Relaxed surfaces of BaMgBiF (P4/nmm)

Miller indices refer to the conventional cell with roughly a = 4.7 Å, c = 10.1 Å. A slab's termination, or an adsorbate's site, needn't be the most stable one. Unless it was free, the lattice is the bulk crystal's, which may come from another functional.

A (102) slab (8 Ba, 8 Bi, 8 F and 8 Mg atoms), relaxed in r2SCAN+rVV10:
32
Lattice="4.6557 0 0 0 13.4807 0 0 0 27.5832" pbc="T T F"
Mg 1.164 7.751 8.041
F 1.164 0.869 8.082
Bi 1.164 4.878 8.219
Ba 3.492 2.009 8.841
Bi 3.492 9.132 8.915
Ba 1.164 11.928 8.878
Mg 3.492 6.152 9.46
F 3.492 12.911 9.582
Mg 1.164 4.638 11.155
F 1.164 11.351 11.363
Bi 1.164 1.716 11.714
Ba 1.164 8.771 12.029
Ba 3.492 12.33 12.298
Bi 3.492 5.92 12.447
Mg 3.492 3.041 12.937
F 3.492 9.755 12.951
Mg 1.164 1.41 14.646
F 1.164 8.176 14.632
Bi 1.164 12.011 15.136
Ba 1.164 5.602 15.285
Ba 3.492 9.16 15.555
Bi 3.492 2.735 15.869
F 3.492 6.58 16.221
Mg 3.492 13.293 16.429
F 1.164 5.02 18.001
Mg 1.164 11.779 18.123
Ba 1.164 2.442 18.742
Ba 3.492 6.003 18.706
Bi 1.164 8.799 18.669
Bi 3.492 13.054 19.364
F 3.492 3.582 19.501
Mg 3.492 10.181 19.542

A (101) slab (6 Ba, 6 Bi, 6 F and 6 Mg atoms), relaxed in r2SCAN+rVV10:
24
Lattice="4.6557 0 0 0 10.8028 0 0 0 27.4331" pbc="T T F"
Ba 1.164 2.709 8.273
Mg 1.164 9.236 8.602
F 3.492 3.575 8.71
Bi 3.492 0.002 9.01
Bi 1.164 6.559 9.652
Mg 3.492 8.152 10.435
F 1.164 2.877 10.755
Ba 3.492 4.163 11.291
Ba 1.164 0.634 12.123
Mg 1.164 7.24 12.557
F 3.492 1.871 12.678
Bi 3.492 8.855 13.344
Bi 1.164 4.725 14.089
F 1.164 0.906 14.755
Mg 3.492 6.34 14.877
Ba 3.492 2.142 15.31
Ba 1.164 9.417 16.142
F 3.492 10.702 16.678
Mg 1.164 5.428 16.998
Bi 3.492 7.02 17.781
Bi 1.164 2.775 18.423
F 1.164 10.005 18.723
Mg 3.492 4.343 18.831
Ba 3.492 0.068 19.16

A (001) slab (8 Ba, 8 Bi, 8 F and 8 Mg atoms), relaxed in r2SCAN+rVV10 with the first 18 atoms held:
32
Lattice="6.5842 0 0 0 6.5842 0 0 0 35.2962" pbc="T T F"
Bi 4.938 0 12.287
Bi 1.646 3.292 12.287
Mg 0 1.646 14.085
Mg 3.292 1.646 14.085
Mg 0 4.938 14.085
Mg 3.292 4.938 14.085
Bi 1.646 0 15.884
Bi 4.938 3.292 15.884
Ba 4.938 0 17.648
Ba 1.646 3.292 17.648
F 0 1.646 18.959
F 3.292 1.646 18.959
F 0 4.938 18.959
F 3.292 4.938 18.959
Ba 1.646 0 20.27
Ba 4.938 3.292 20.27
Bi 4.938 0 22.035
Bi 1.646 3.292 22.035
Ba 4.938 0 8.15
F 3.381 1.557 9.151
F 6.495 1.557 9.151
F 3.381 5.027 9.151
F 6.495 5.027 9.151
Ba 1.646 0 10.501
Ba 4.938 3.292 10.501
Mg 3.327 1.611 23.836
Mg 6.549 1.611 23.836
Mg 3.327 4.973 23.836
Mg 6.549 4.973 23.836
Bi 1.646 0 25.645
Bi 4.938 3.292 25.645
Ba 1.646 3.292 26.761

A (103) slab (8 Ba, 8 Bi, 8 F and 8 Mg atoms), relaxed in r2SCAN+rVV10:
32
Lattice="4.6557 0 0 0 17.0326 0 0 0 25.6403" pbc="T T F"
Bi 1.164 3.501 7.988
Mg 1.164 6.361 8.247
F 3.492 15.354 8.184
Ba 3.492 0.722 8.257
Bi 3.492 7.542 9.371
Mg 3.492 4.548 9.465
F 1.164 12.799 9.453
Ba 1.164 10.318 9.877
Ba 3.492 13.86 10.189
F 3.492 11.121 10.725
Bi 1.164 16.858 10.729
Mg 1.164 2.786 10.892
Mg 3.492 0.876 12.211
F 1.164 9.272 12.222
Ba 1.164 6.619 12.339
Bi 3.492 3.784 12.378
Ba 3.492 10.118 13.302
Bi 1.164 12.954 13.263
F 3.492 7.465 13.418
Mg 1.164 15.861 13.43
Mg 3.492 13.951 14.748
F 1.164 5.616 14.915
Bi 3.492 16.912 14.912
Ba 1.164 2.877 15.451
Ba 3.492 6.42 15.764
F 3.492 3.938 16.188
Mg 1.164 12.189 16.175
Bi 1.164 9.195 16.269
Mg 3.492 10.376 17.393
Ba 1.164 16.015 17.384
F 1.164 1.384 17.456
Bi 3.492 13.236 17.652
